Relaxed surfaces of Pd2Rh4Be5 (Cmmm)

Miller indices refer to the conventional cell with roughly a = 3.9 Å, b = 11.7 Å, c = 5.5 Å. A slab's termination, or an adsorbate's site, needn't be the most stable one. Unless it was free, the lattice is the bulk crystal's, which may come from another functional.

A (010) slab (10 Be, 4 Pd and 8 Rh atoms), relaxed in RPBE with the first 7 atoms held:
22
Lattice="3.9319 0 0 0 5.5905 0 0 0 24.2558" pbc="T T F"
Pd 0 1.376 11.156
Be 1.966 2.795 11.156
Pd 0 4.214 11.156
Rh 1.966 1.377 13.1
Rh 1.966 4.213 13.1
Be 0 0 13.191
Be 0 2.795 13.259
Rh 0 1.405 7.17
Rh 0 4.186 7.17
Be 1.966 0 7.352
Be 1.966 2.795 7.435
Be 0 0 9.062
Be 0 2.795 9.085
Rh 1.966 1.376 9.222
Rh 1.966 4.214 9.222
Be 1.966 2.795 15.031
Be 1.966 0 15.068
Rh 0 1.365 15.128
Rh 0 4.226 15.128
Be 0 2.795 16.861
Pd 1.966 1.381 17.096
Pd 1.966 4.209 17.096

A (010) slab with N added as an adsorbate (20 Be, 1 N, 8 Pd and 16 Rh atoms), relaxed in RPBE with the first 28 atoms held:
45
Lattice="3.9319 5.5905 0 -3.9319 5.5905 0 0 0 24.2558" pbc="T T F"
Pd -1.966 4.209 5.91
Pd 1.966 4.209 5.91
Pd -1.966 6.972 5.91
Pd 1.966 6.972 5.91
Be 0 2.795 6.144
Be 0 8.386 6.144
Rh 0 1.365 7.878
Rh 0 4.226 7.878
Be -1.966 5.59 7.938
Be 1.966 5.59 7.938
Rh 0 6.955 7.878
Rh 0 9.816 7.878
Be -1.966 2.795 7.975
Be 1.966 2.795 7.975
Be 0 2.795 9.746
Be 0 8.386 9.746
Be 0 0 9.815
Be 0 5.59 9.815
Rh -1.966 4.213 9.906
Rh 1.966 4.213 9.906
Rh -1.966 6.968 9.906
Rh 1.966 6.968 9.906
Pd 0 1.376 11.85
Be -1.966 2.795 11.85
Be 1.966 2.795 11.85
Pd 0 4.214 11.85
Pd 0 6.967 11.85
Pd 0 9.805 11.85
Rh -1.966 4.185 13.775
Rh 1.966 4.196 13.794
Rh -1.966 6.948 13.775
Rh 1.966 6.937 13.774
Be 0.014 2.767 13.906
Be 0.006 5.581 13.922
Be 3.925 5.581 13.922
Be -0.014 8.358 13.906
Be -1.966 8.358 15.573
Be 1.966 5.571 15.652
Be 1.966 8.265 15.685
Rh 0.005 1.377 15.81
Rh -0.013 4.165 15.809
Be -1.966 5.685 15.803
Rh -0.005 6.967 15.81
Rh 0.013 9.755 15.809
N -1.966 4.158 16.429

A (010) slab with N added as an adsorbate (20 Be, 1 N, 8 Pd and 16 Rh atoms), relaxed in RPBE with the first 28 atoms held:
45
Lattice="3.9319 5.5905 0 -3.9319 5.5905 0 0 0 24.2558" pbc="T T F"
Pd -1.966 4.209 5.91
Pd 1.966 4.209 5.91
Pd -1.966 6.972 5.91
Pd 1.966 6.972 5.91
Be 0 2.795 6.144
Be 0 8.386 6.144
Rh 0 1.365 7.878
Rh 0 4.226 7.878
Be -1.966 5.59 7.938
Be 1.966 5.59 7.938
Rh 0 6.955 7.878
Rh 0 9.816 7.878
Be -1.966 2.795 7.975
Be 1.966 2.795 7.975
Be 0 2.795 9.746
Be 0 8.386 9.746
Be 0 0 9.815
Be 0 5.59 9.815
Rh -1.966 4.213 9.906
Rh 1.966 4.213 9.906
Rh -1.966 6.968 9.906
Rh 1.966 6.968 9.906
Pd 0 1.376 11.85
Be -1.966 2.795 11.85
Be 1.966 2.795 11.85
Pd 0 4.214 11.85
Pd 0 6.967 11.85
Pd 0 9.805 11.85
Rh -1.991 4.215 13.828
Rh 2.009 4.219 13.794
Rh -1.991 6.966 13.828
Rh 2.009 6.962 13.794
Be 0.012 2.847 13.863
Be -3.924 5.59 13.884
Be 0.012 8.334 13.863
Be -0.007 5.59 13.957
Be 1.96 2.806 15.565
Be 1.865 5.59 15.63
Be 1.96 8.374 15.565
Rh 0.025 4.142 15.823
Be -1.881 5.59 15.822
Rh 0.025 7.039 15.823
Rh -0.019 1.393 15.906
Rh -0.019 9.788 15.906
N -3.211 5.59 16.931

A (010) slab with O added as an adsorbate (20 Be, 1 O, 8 Pd and 16 Rh atoms), relaxed in RPBE with the first 28 atoms held:
45
Lattice="3.9319 5.5905 0 -3.9319 5.5905 0 0 0 24.2558" pbc="T T F"
Pd -1.966 4.209 5.91
Pd 1.966 4.209 5.91
Pd -1.966 6.972 5.91
Pd 1.966 6.972 5.91
Be 0 2.795 6.144
Be 0 8.386 6.144
Rh 0 1.365 7.878
Rh 0 4.226 7.878
Be -1.966 5.59 7.938
Be 1.966 5.59 7.938
Rh 0 6.955 7.878
Rh 0 9.816 7.878
Be -1.966 2.795 7.975
Be 1.966 2.795 7.975
Be 0 2.795 9.746
Be 0 8.386 9.746
Be 0 0 9.815
Be 0 5.59 9.815
Rh -1.966 4.213 9.906
Rh 1.966 4.213 9.906
Rh -1.966 6.968 9.906
Rh 1.966 6.968 9.906
Pd 0 1.376 11.85
Be -1.966 2.795 11.85
Be 1.966 2.795 11.85
Pd 0 4.214 11.85
Pd 0 6.967 11.85
Pd 0 9.805 11.85
Rh 1.966 4.274 13.75
Rh -1.966 4.257 13.761
Rh -1.966 6.983 13.817
Rh 1.966 7.052 13.845
Be -0.019 0.053 13.919
Be 0.022 2.819 13.896
Be 0.019 5.644 13.919
Be -0.022 8.409 13.896
Be 1.966 2.86 15.557
Be 1.966 5.623 15.648
Rh 0.022 1.442 15.813
Be -1.966 2.919 15.815
Rh 0.08 4.231 15.767
Rh -0.022 7.033 15.813
Rh -0.08 9.821 15.767
Be -1.966 5.546 15.905
O -1.966 4.212 16.764

A (010) slab with O added as an adsorbate (20 Be, 1 O, 8 Pd and 16 Rh atoms), relaxed in RPBE with the first 28 atoms held:
45
Lattice="3.9319 5.5905 0 -3.9319 5.5905 0 0 0 24.2558" pbc="T T F"
Pd -1.966 4.209 5.91
Pd 1.966 4.209 5.91
Pd -1.966 6.972 5.91
Pd 1.966 6.972 5.91
Be 0 2.795 6.144
Be 0 8.386 6.144
Rh 0 1.365 7.878
Rh 0 4.226 7.878
Be -1.966 5.59 7.938
Be 1.966 5.59 7.938
Rh 0 6.955 7.878
Rh 0 9.816 7.878
Be -1.966 2.795 7.975
Be 1.966 2.795 7.975
Be 0 2.795 9.746
Be 0 8.386 9.746
Be 0 0 9.815
Be 0 5.59 9.815
Rh -1.966 4.213 9.906
Rh 1.966 4.213 9.906
Rh -1.966 6.968 9.906
Rh 1.966 6.968 9.906
Pd 0 1.376 11.85
Be -1.966 2.795 11.85
Be 1.966 2.795 11.85
Pd 0 4.214 11.85
Pd 0 6.967 11.85
Pd 0 9.805 11.85
Rh -1.958 4.228 13.817
Rh 1.937 4.217 13.763
Rh -1.958 6.953 13.817
Rh 1.937 6.964 13.763
Be 0 0 13.949
Be -0.011 2.796 13.903
Be 0.007 5.59 13.93
Be -0.011 8.385 13.903
Be 1.942 2.799 15.539
Be 1.942 8.382 15.539
Be 2.01 5.59 15.626
Rh -0.06 1.443 15.8
Be -2.089 5.59 15.831
Rh -0.06 9.738 15.8
Rh 0.06 4.191 15.887
Rh 0.06 6.99 15.887
O -1.02 5.59 16.93
